Relaxed surfaces of MgPSe3 (C2/m)

Miller indices refer to the conventional cell with roughly a = 6.4 Å, b = 11.1 Å, c = 7.1 Å, beta = 107.0°. A slab's termination, or an adsorbate's site, needn't be the most stable one. Unless it was free, the lattice is the bulk crystal's, which may come from another functional.

A (001) slab (4 Mg, 4 P and 12 Se atoms), relaxed in r2SCAN+rVV10:
20
Lattice="6.3892 0 0 3.1946 5.5355 0 0 0 24.5706" pbc="T T F"
Se 0.029 0 7.162
Se 3.259 1.824 7.159
Se 6.453 3.711 7.159
P 4.312 0 7.766
Mg 1.115 1.848 8.872
Mg 4.31 3.687 8.872
P 4.312 0 9.985
Se 2.201 0 10.583
Se 5.364 1.826 10.591
Se 2.169 3.709 10.591
Se 4.337 0 13.988
Se 1.175 1.826 13.98
Se 4.37 3.709 13.98
P 2.227 0 14.586
Mg 5.423 1.848 15.699
Mg 2.229 3.687 15.699
P 2.227 0 16.805
Se 0.12 0 17.409
Se 3.28 1.824 17.412
Se 6.475 3.711 17.412
